Relaxed point defects in AuDyS2 (R-3m)

Each is one defect in a periodic cell, named by the atoms that it adds and removes. Nearby atoms may have rearranged, and its site needn't be the most stable one. Unless it was free, the lattice is the bulk crystal's, which may come from another functional.

P in place of one S atom (Au12Dy12PS23, charge +1), loosely relaxed in r2SCAN:
48
Lattice="-8.172 2.359 -7.3533 -2.043 -8.2567 -7.3533 -10.215 1.1795 7.3533" pbc="T T T"
Dy -10.244 -3.603 -11.076
S -16.345 -4.751 -9.691
S -8.209 -4.743 -9.718
S -12.321 -4.498 -9.575
S -10.202 -1.34 -9.591
Au -16.39 -4.767 -7.407
Au -4.203 -4.815 -7.362
Au -8.223 -4.732 -7.427
Au -14.319 -1.295 -7.358
Au -9.771 -0.67 -7.435
Au -8.334 2.166 -7.381
Au -12.348 -4.581 -7.299
S -9.36 -0.244 -5.227
P -8.264 1.705 -5.166
S -16.461 -4.782 -5.125
S -4.071 -4.769 -5.086
S -8.25 -4.667 -5.142
S -14.215 -1.276 -5.067
S -5.945 -1.235 -5.055
S -12.253 -4.606 -5.023
S -12.183 2.281 -5.005
Dy -14.339 -5.987 -3.913
Dy -16.432 -2.372 -3.863
Dy -6.199 -5.893 -3.805
Dy -8.078 -2.314 -3.761
Dy -14.352 1.155 -3.773
Dy -10.233 -5.88 -3.639
Dy -4.054 -2.447 -3.603
Dy -6.051 1.053 -3.492
Dy -12.546 -2.53 -3.313
Dy -10.321 1.313 -3.202
S -10.191 -3.423 -2.366
S -14.598 -3.73 -2.28
S -6.189 -3.571 -2.298
S -16.321 -0.102 -2.295
S -12.393 -0.072 -2.263
S -8.176 -0.072 -2.194
S -3.929 -0.104 -2.24
Au -10.261 -3.382 -0.07
Au -12.268 -0.159 0.008
Au -16.306 -0.055 0.002
Au -8.189 -0.062 0.074
Au -3.885 -0.07 0.054
S -10.313 -3.503 2.224
S -12.231 -0.15 2.283
S -8.245 0.007 2.345
Dy -10.225 -1.197 3.833
S -10.287 1.273 5.021

P in place of one S atom (Au12Dy12PS23, charge +3), loosely relaxed in r2SCAN:
48
Lattice="-8.172 2.359 -7.3533 -2.043 -8.2567 -7.3533 -10.215 1.1795 7.3533" pbc="T T T"
Dy -10.278 -3.254 -10.806
S -8.218 -4.521 -9.655
S -16.346 -4.807 -9.643
S -12.284 -4.553 -9.54
Au -16.58 -4.924 -7.352
Au -8.232 -4.65 -7.372
Au -4.249 -4.71 -7.355
Au -10.071 -0.548 -7.371
Au -12.283 -4.631 -7.26
P -7.518 0.748 -5.407
S -6.219 -1.042 -5.276
S -14.187 -1.283 -5.154
S -9.439 -0.266 -5.193
S -4.086 -4.757 -5.074
S -8.227 -4.673 -5.088
S -16.584 -4.925 -5.042
S -12.269 -4.652 -4.981
S -12.041 2.308 -4.954
Dy -16.446 -2.375 -4.052
Dy -14.338 1.189 -3.933
Dy -14.34 -5.956 -3.773
Dy -4.122 -2.327 -3.833
Dy -6.201 -5.874 -3.692
Dy -8.197 -2.384 -3.66
Dy -10.216 -5.884 -3.583
Dy -12.627 -2.556 -3.328
Dy -10.436 1.232 -3.056
Dy -5.955 1.233 -3.045
S -16.284 -0.123 -2.496
S -6.153 -3.466 -2.366
S -14.717 -3.672 -2.27
S -10.268 -3.403 -2.329
S -12.515 -0.087 -2.273
S -2.171 -3.345 -2.242
S -3.928 -0.185 -2.173
S -8.177 -0.017 -2.246
Au -16.231 -0.057 -0.222
Au -17.832 2.656 -0.18
Au -6.071 -3.557 -0.081
Au -10.368 -3.352 -0.044
Au -12.368 -0.09 -0.011
Au -8.141 0.037 0.015
Au -3.872 -0.217 0.116
S -10.409 -3.484 2.236
S -12.231 -0.03 2.253
S -8.238 0.092 2.278
Dy -10.187 -1.13 3.727
S -10.242 1.238 5.103

P in place of one S atom (Au12Dy12PS23, atomic moments summing to 0.6 μB), loosely relaxed in r2SCAN:
48
Lattice="-8.172 2.359 -7.3533 -2.043 -8.2567 -7.3533 -10.215 1.1795 7.3533" pbc="T T T"
P -10.228 -5.968 -12.494
Dy -10.188 -3.554 -11.002
S -10.245 -1.184 -9.661
S -16.341 -4.709 -9.643
S -12.268 -4.694 -9.639
S -8.112 -4.667 -9.636
Au -16.349 -4.731 -7.357
Au -12.261 -4.718 -7.361
Au -8.134 -4.689 -7.36
Au -10.23 -1.171 -7.376
S -4.052 -4.757 -5.103
S -16.328 -4.743 -5.071
S -12.254 -4.722 -5.081
S -8.169 -4.71 -5.082
S -14.281 -1.148 -5.124
S -10.211 -1.145 -5.088
S -6.142 -1.103 -5.085
Dy -4.091 -2.364 -3.772
Dy -16.322 -2.348 -3.774
Dy -14.29 -5.901 -3.671
Dy -10.213 -5.896 -3.689
Dy -6.129 -5.895 -3.707
Dy -12.258 -2.358 -3.727
Dy -8.174 -2.342 -3.718
Dy -14.317 1.186 -3.675
Dy -10.265 1.178 -3.604
Dy -6.088 1.208 -3.578
S -14.309 -3.523 -2.321
S -10.218 -3.526 -2.316
S -6.12 -3.522 -2.34
S -4.049 -0.057 -2.28
S -16.363 -0.022 -2.306
S -12.325 -0.045 -2.286
S -8.173 -0.01 -2.288
Au -6.108 -3.512 -0.055
Au -14.277 -3.541 -0.035
Au -10.238 -3.527 -0.031
Au -16.355 0.036 -0.018
Au -12.295 -0.02 -0.01
Au -8.168 0.009 -0.008
Au -4.069 -0.031 0.004
Au -18.372 3.518 -0.01
S -10.23 -3.529 2.254
S -12.248 0.011 2.265
S -8.172 0.002 2.273
S -4.105 -0.001 2.289
Dy -10.22 -1.182 3.658
S -10.199 1.174 5.028

P in place of one S atom (Au12Dy12PS23, charge +2, atomic moments summing to 0.6 μB), loosely relaxed in r2SCAN:
48
Lattice="-8.172 2.359 -7.3533 -2.043 -8.2567 -7.3533 -10.215 1.1795 7.3533" pbc="T T T"
Dy -10.213 -3.377 -10.836
S -16.288 -4.77 -9.683
S -8.203 -4.723 -9.699
S -12.302 -4.531 -9.567
S -10.293 -1.1 -9.602
Au -16.403 -4.827 -7.395
Au -4.134 -4.793 -7.383
Au -8.25 -4.715 -7.408
Au -14.222 -1.253 -7.41
Au -10.128 -0.728 -7.365
Au -8.276 1.843 -7.437
Au -12.277 -4.62 -7.291
P -8.349 1.324 -5.278
S -9.6 -0.438 -5.165
S -16.523 -4.803 -5.109
S -3.993 -4.829 -5.109
S -8.221 -4.661 -5.121
S -14.207 -1.264 -5.12
S -6.081 -1.102 -5.104
S -12.214 -4.642 -5.016
S -12.069 2.264 -4.999
Dy -14.347 -5.931 -3.876
Dy -16.424 -2.352 -3.907
Dy -4.085 -2.385 -3.862
Dy -6.165 -5.9 -3.813
Dy -14.328 1.176 -3.849
Dy -8.059 -2.367 -3.672
Dy -10.181 -5.861 -3.582
Dy -12.526 -2.525 -3.377
Dy -6.011 1.052 -3.364
Dy -10.357 1.249 -3.085
S -6.079 -3.564 -2.35
S -14.592 -3.671 -2.296
S -10.199 -3.405 -2.323
S -16.291 -0.077 -2.345
S -12.454 -0.083 -2.267
S -3.94 -0.154 -2.244
S -8.172 -0.077 -2.182
Au -16.311 0.065 -0.052
Au -10.292 -3.356 -0.029
Au -12.261 -0.098 -0.008
Au -3.86 -0.185 0.055
Au -8.18 -0.017 0.079
S -10.339 -3.469 2.263
S -12.166 -0.06 2.256
S -8.214 0.075 2.34
Dy -10.168 -1.135 3.803
S -10.274 1.306 5.042
